Relaxed structures from a DFT study of NH2 adsorbed on Rh(111) precovered with 6.0 N per nm²

They can include metastable forms and reference structures, such as a clean host or a free molecule. Learned potentials proposed many of the starting structures, and made any amorphous part.

A slab (H2N7Rh64), relaxed in rev-vdW-DF2 with the first 32 atoms held:
73
Lattice="10.7803 0 0 -5.3901 9.336 0 0 0 22.5" pbc="T T F"
Rh 0 1.556 6
Rh 2.695 1.556 6
Rh 5.39 1.556 6
Rh 8.085 1.556 6
Rh -1.347 3.89 6
Rh 1.347 3.89 6
Rh 4.043 3.89 6
Rh 6.738 3.89 6
Rh -2.695 6.224 6
Rh 0 6.224 6
Rh 2.695 6.224 6
Rh 5.39 6.224 6
Rh -4.043 8.558 6
Rh -1.348 8.558 6
Rh 1.348 8.558 6
Rh 4.043 8.558 6
Rh 1.347 0.778 8.2
Rh 4.043 0.778 8.2
Rh 6.738 0.778 8.2
Rh 9.433 0.778 8.2
Rh 0 3.112 8.2
Rh 2.695 3.112 8.2
Rh 5.39 3.112 8.2
Rh 8.085 3.112 8.2
Rh -1.347 5.446 8.2
Rh 1.347 5.446 8.2
Rh 4.043 5.446 8.2
Rh 6.738 5.446 8.2
Rh -2.695 7.78 8.2
Rh 0 7.78 8.2
Rh 2.695 7.78 8.2
Rh 5.39 7.78 8.2
Rh 8.083 0.016 10.325
Rh 1.347 2.335 10.318
Rh -0.005 4.67 10.33
Rh 6.727 6.999 10.333
Rh 0.001 -0.001 10.371
Rh 5.402 0.012 10.366
Rh -1.342 2.339 10.416
Rh 4.048 2.337 10.368
Rh 6.726 2.328 10.367
Rh -2.695 4.677 10.374
Rh 2.678 4.657 10.361
Rh 5.388 4.661 10.375
Rh -1.352 7.021 10.404
Rh 1.356 6.995 10.363
Rh 4.041 7.006 10.374
Rh -2.691 9.328 10.379
Rh 2.716 1.565 12.547
Rh 0.021 1.514 12.614
Rh -1.375 3.938 12.6
Rh 4.025 3.925 12.639
Rh 6.764 3.911 12.597
Rh -2.677 6.247 12.604
Rh 2.725 6.191 12.627
Rh 0.007 6.297 12.612
Rh 1.381 8.498 12.571
Rh -4.028 8.574 12.598
Rh -1.272 8.595 12.62
Rh 4.075 8.58 12.598
Rh 8.099 1.565 12.729
Rh 1.316 3.881 12.713
Rh 5.345 1.564 12.797
Rh 5.385 6.216 12.827
N 1.375 2.21 13.719
N -0.108 4.779 13.71
N -3.932 7.084 13.737
N 2.716 9.191 13.719
N 6.739 2.495 13.779
N 3.954 5.394 13.835
N 4.623 0.314 14.296
H 3.863 0.682 14.877
H -0.028 9.266 14.893

A slab (H2N7Rh64), relaxed in rev-vdW-DF2 with the first 32 atoms held:
73
Lattice="10.7803 0 0 -5.3901 9.336 0 0 0 22.5" pbc="T T F"
Rh 0 1.556 6
Rh 2.695 1.556 6
Rh 5.39 1.556 6
Rh 8.085 1.556 6
Rh -1.347 3.89 6
Rh 1.347 3.89 6
Rh 4.043 3.89 6
Rh 6.738 3.89 6
Rh -2.695 6.224 6
Rh 0 6.224 6
Rh 2.695 6.224 6
Rh 5.39 6.224 6
Rh -4.043 8.558 6
Rh -1.348 8.558 6
Rh 1.348 8.558 6
Rh 4.043 8.558 6
Rh 1.347 0.778 8.2
Rh 4.043 0.778 8.2
Rh 6.738 0.778 8.2
Rh 9.433 0.778 8.2
Rh 0 3.112 8.2
Rh 2.695 3.112 8.2
Rh 5.39 3.112 8.2
Rh 8.085 3.112 8.2
Rh -1.347 5.446 8.2
Rh 1.347 5.446 8.2
Rh 4.043 5.446 8.2
Rh 6.738 5.446 8.2
Rh -2.695 7.78 8.2
Rh 0 7.78 8.2
Rh 2.695 7.78 8.2
Rh 5.39 7.78 8.2
Rh 1.345 2.325 10.34
Rh 4.049 2.325 10.343
Rh 1.363 7.003 10.345
Rh 4.045 7.026 10.349
Rh -2.686 9.329 10.329
Rh -0.007 9.333 10.349
Rh 8.094 0.004 10.36
Rh -1.353 2.344 10.357
Rh 6.759 2.34 10.399
Rh -2.698 4.673 10.355
Rh 0.001 4.666 10.374
Rh 2.705 4.671 10.358
Rh 5.389 4.678 10.386
Rh -4.042 7.009 10.369
Rh -1.344 6.99 10.38
Rh -5.382 9.327 10.381
Rh 8.062 1.457 12.591
Rh -0.01 1.614 12.566
Rh 2.69 1.571 12.578
Rh 5.411 1.607 12.626
Rh 4.006 3.852 12.642
Rh -2.737 6.223 12.591
Rh 2.672 6.154 12.593
Rh 0.044 6.277 12.643
Rh 5.372 6.285 12.595
Rh -4.059 8.566 12.605
Rh 1.266 8.586 12.587
Rh 1.356 3.907 12.66
Rh -1.326 3.912 12.771
Rh 6.702 3.882 12.795
Rh -1.347 8.549 12.775
Rh 4.009 8.615 12.762
N 2.582 0.089 13.71
N 3.993 6.888 13.707
N 0.082 3.058 13.8
N 5.263 3.056 13.822
N -2.708 4.791 13.774
N 0.08 7.76 13.827
N 8.717 0.531 14.284
H 9.413 1.029 14.848
H 8.025 0.087 14.896

A slab (H2N7Rh64), relaxed in rev-vdW-DF2 with the first 32 atoms held:
73
Lattice="10.7803 0 0 -5.3901 9.336 0 0 0 22.5" pbc="T T F"
Rh 0 1.556 6
Rh 2.695 1.556 6
Rh 5.39 1.556 6
Rh 8.085 1.556 6
Rh -1.347 3.89 6
Rh 1.347 3.89 6
Rh 4.043 3.89 6
Rh 6.738 3.89 6
Rh -2.695 6.224 6
Rh 0 6.224 6
Rh 2.695 6.224 6
Rh 5.39 6.224 6
Rh -4.043 8.558 6
Rh -1.348 8.558 6
Rh 1.348 8.558 6
Rh 4.043 8.558 6
Rh 1.347 0.778 8.2
Rh 4.043 0.778 8.2
Rh 6.738 0.778 8.2
Rh 9.433 0.778 8.2
Rh 0 3.112 8.2
Rh 2.695 3.112 8.2
Rh 5.39 3.112 8.2
Rh 8.085 3.112 8.2
Rh -1.347 5.446 8.2
Rh 1.347 5.446 8.2
Rh 4.043 5.446 8.2
Rh 6.738 5.446 8.2
Rh -2.695 7.78 8.2
Rh 0 7.78 8.2
Rh 2.695 7.78 8.2
Rh 5.39 7.78 8.2
Rh 2.699 0 10.348
Rh 6.736 2.343 10.322
Rh 9.426 2.334 10.343
Rh -1.355 7.016 10.319
Rh 8.074 0.002 10.363
Rh 1.353 2.324 10.374
Rh 4.059 2.34 10.379
Rh -2.691 4.664 10.372
Rh 0.004 4.666 10.366
Rh 2.699 4.674 10.368
Rh 5.39 4.674 10.37
Rh -4.028 7.008 10.377
Rh 1.348 7.002 10.359
Rh 4.042 6.992 10.362
Rh -5.387 9.332 10.351
Rh 0.015 9.327 10.438
Rh 0.005 6.221 12.53
Rh 8.102 1.517 12.585
Rh -0.037 1.609 12.633
Rh 2.736 1.597 12.593
Rh 5.392 1.569 12.592
Rh -1.327 3.871 12.635
Rh 4.067 3.932 12.597
Rh 6.752 3.952 12.623
Rh -2.673 6.165 12.615
Rh 5.442 6.253 12.649
Rh 1.402 8.524 12.597
Rh 4.097 8.591 12.582
Rh -1.335 8.565 12.735
Rh 1.341 3.874 12.815
Rh 2.654 6.255 12.751
Rh -4.059 8.604 12.808
N 6.765 2.334 13.643
N -1.301 6.856 13.708
N 2.715 0.174 13.777
N -0.103 3.07 13.835
N 2.813 4.618 13.794
N 5.304 7.751 13.808
N 1.994 7.529 14.275
H 1.244 7.154 14.865
H 2.737 7.921 14.862

A slab (H2N7Rh64), relaxed in rev-vdW-DF2 with the first 32 atoms held:
73
Lattice="10.7803 0 0 -5.3901 9.336 0 0 0 22.5" pbc="T T F"
Rh 0 1.556 6
Rh 2.695 1.556 6
Rh 5.39 1.556 6
Rh 8.085 1.556 6
Rh -1.347 3.89 6
Rh 1.347 3.89 6
Rh 4.043 3.89 6
Rh 6.738 3.89 6
Rh -2.695 6.224 6
Rh 0 6.224 6
Rh 2.695 6.224 6
Rh 5.39 6.224 6
Rh -4.043 8.558 6
Rh -1.348 8.558 6
Rh 1.348 8.558 6
Rh 4.043 8.558 6
Rh 1.347 0.778 8.2
Rh 4.043 0.778 8.2
Rh 6.738 0.778 8.2
Rh 9.433 0.778 8.2
Rh 0 3.112 8.2
Rh 2.695 3.112 8.2
Rh 5.39 3.112 8.2
Rh 8.085 3.112 8.2
Rh -1.347 5.446 8.2
Rh 1.347 5.446 8.2
Rh 4.043 5.446 8.2
Rh 6.738 5.446 8.2
Rh -2.695 7.78 8.2
Rh 0 7.78 8.2
Rh 2.695 7.78 8.2
Rh 5.39 7.78 8.2
Rh 1.338 2.332 10.321
Rh -2.703 4.684 10.33
Rh 1.351 6.994 10.327
Rh 6.732 7 10.348
Rh 2.697 9.325 10.339
Rh 2.694 0.002 10.359
Rh 5.382 0.003 10.35
Rh 4.045 2.343 10.359
Rh 6.734 2.337 10.387
Rh 9.425 2.345 10.381
Rh -0.002 4.677 10.368
Rh 2.698 4.662 10.374
Rh 5.404 4.674 10.369
Rh -1.36 7.019 10.445
Rh 4.041 6.991 10.385
Rh 5.388 9.331 10.368
Rh 2.714 1.594 12.548
Rh 1.349 8.575 12.538
Rh 5.394 1.548 12.647
Rh 6.746 3.803 12.61
Rh -1.326 3.925 12.581
Rh 1.326 3.894 12.592
Rh 4.108 3.897 12.637
Rh -0.003 6.217 12.613
Rh -4.006 8.614 12.577
Rh -1.329 8.65 12.618
Rh 4.05 8.639 12.621
Rh 8.062 1.517 12.658
Rh -2.693 6.244 12.724
Rh -0.018 1.565 12.809
Rh 2.704 6.22 12.767
Rh 5.36 6.273 12.808
N 1.459 2.406 13.723
N 8.09 4.531 13.699
N 1.246 7.108 13.703
N 9.33 0.749 13.835
N 4.032 5.331 13.839
N -4.031 7.197 13.76
N 4.692 0.423 14.246
H 3.982 0.856 14.846
H 0.008 9.298 14.83

A slab (H2N7Rh64), relaxed in rev-vdW-DF2 with the first 32 atoms held:
73
Lattice="10.7803 0 0 -5.3901 9.336 0 0 0 22.5" pbc="T T F"
Rh 0 1.556 6
Rh 2.695 1.556 6
Rh 5.39 1.556 6
Rh 8.085 1.556 6
Rh -1.347 3.89 6
Rh 1.347 3.89 6
Rh 4.043 3.89 6
Rh 6.738 3.89 6
Rh -2.695 6.224 6
Rh 0 6.224 6
Rh 2.695 6.224 6
Rh 5.39 6.224 6
Rh -4.043 8.558 6
Rh -1.348 8.558 6
Rh 1.348 8.558 6
Rh 4.043 8.558 6
Rh 1.347 0.778 8.2
Rh 4.043 0.778 8.2
Rh 6.738 0.778 8.2
Rh 9.433 0.778 8.2
Rh 0 3.112 8.2
Rh 2.695 3.112 8.2
Rh 5.39 3.112 8.2
Rh 8.085 3.112 8.2
Rh -1.347 5.446 8.2
Rh 1.347 5.446 8.2
Rh 4.043 5.446 8.2
Rh 6.738 5.446 8.2
Rh -2.695 7.78 8.2
Rh 0 7.78 8.2
Rh 2.695 7.78 8.2
Rh 5.39 7.78 8.2
Rh 6.728 2.334 10.33
Rh 0.017 4.669 10.344
Rh 2.699 4.692 10.348
Rh -4.038 6.999 10.347
Rh -1.352 7 10.349
Rh 5.39 9.333 10.326
Rh 8.08 0.021 10.362
Rh 1.359 2.323 10.366
Rh 4.044 2.34 10.38
Rh 9.43 2.334 10.371
Rh -2.689 4.659 10.386
Rh 5.392 4.669 10.365
Rh 1.361 7.007 10.362
Rh 4.058 7.006 10.396
Rh -2.705 9.322 10.36
Rh 0.019 9.332 10.407
Rh 4.007 8.607 12.549
Rh 2.72 1.527 12.63
Rh -0.001 1.643 12.603
Rh 8.095 1.579 12.588
Rh 1.355 3.842 12.597
Rh 4.041 3.946 12.604
Rh 6.705 3.879 12.599
Rh 5.414 6.189 12.611
Rh -0.055 6.253 12.584
Rh 1.371 8.47 12.607
Rh -1.333 8.601 12.637
Rh -1.294 3.902 12.657
Rh -4.073 8.551 12.704
Rh 5.375 1.534 12.809
Rh -2.66 6.198 12.766
Rh 2.676 6.262 12.767
N 10.648 0.115 13.681
N 6.833 2.388 13.73
N 2.678 4.545 13.735
N 3.945 0.726 13.836
N -1.221 5.403 13.816
N 6.664 6.929 13.773
N 2 7.501 14.295
H 1.287 7.074 14.897
H 2.711 7.957 14.874

A slab (N6Rh64), relaxed in rev-vdW-DF2 with the first 32 atoms held:
70
Lattice="10.7803 0 0 -5.3901 9.336 0 0 0 22.5" pbc="T T F"
Rh 0 1.556 6
Rh 2.695 1.556 6
Rh 5.39 1.556 6
Rh 8.085 1.556 6
Rh -1.347 3.89 6
Rh 1.347 3.89 6
Rh 4.043 3.89 6
Rh 6.738 3.89 6
Rh -2.695 6.224 6
Rh 0 6.224 6
Rh 2.695 6.224 6
Rh 5.39 6.224 6
Rh -4.043 8.558 6
Rh -1.348 8.558 6
Rh 1.348 8.558 6
Rh 4.043 8.558 6
Rh 1.347 0.778 8.2
Rh 4.043 0.778 8.2
Rh 6.738 0.778 8.2
Rh 9.433 0.778 8.2
Rh 0 3.112 8.2
Rh 2.695 3.112 8.2
Rh 5.39 3.112 8.2
Rh 8.085 3.112 8.2
Rh -1.347 5.446 8.2
Rh 1.347 5.446 8.2
Rh 4.043 5.446 8.2
Rh 6.738 5.446 8.2
Rh -2.695 7.78 8.2
Rh 0 7.78 8.2
Rh 2.695 7.78 8.2
Rh 5.39 7.78 8.2
Rh 4.038 2.324 10.348
Rh 4.044 7.006 10.317
Rh -2.688 9.33 10.333
Rh 2.696 9.332 10.349
Rh -1.349 2.345 10.361
Rh 1.341 2.329 10.354
Rh 6.742 2.348 10.366
Rh -2.699 4.673 10.357
Rh -0.003 4.667 10.377
Rh 2.702 4.674 10.365
Rh 5.383 4.678 10.384
Rh -4.04 7.008 10.374
Rh -1.341 6.992 10.38
Rh 1.358 7.003 10.351
Rh -5.378 9.332 10.379
Rh -0.009 9.333 10.359
Rh 8.068 1.479 12.518
Rh -0.071 1.583 12.647
Rh 2.683 1.575 12.583
Rh 5.435 1.617 12.634
Rh 4 3.86 12.643
Rh -2.728 6.226 12.589
Rh 2.682 6.173 12.596
Rh 0.055 6.295 12.639
Rh 5.379 6.282 12.589
Rh -4.068 8.571 12.597
Rh 1.309 8.625 12.637
Rh 4.012 8.632 12.614
Rh 1.364 3.92 12.656
Rh -1.329 3.913 12.788
Rh 6.7 3.896 12.799
Rh -1.341 8.562 12.781
N 4.007 7.028 13.644
N 2.581 0.085 13.702
N 0.099 3.074 13.795
N 5.253 3.07 13.818
N -2.709 4.8 13.779
N 0.095 7.779 13.822
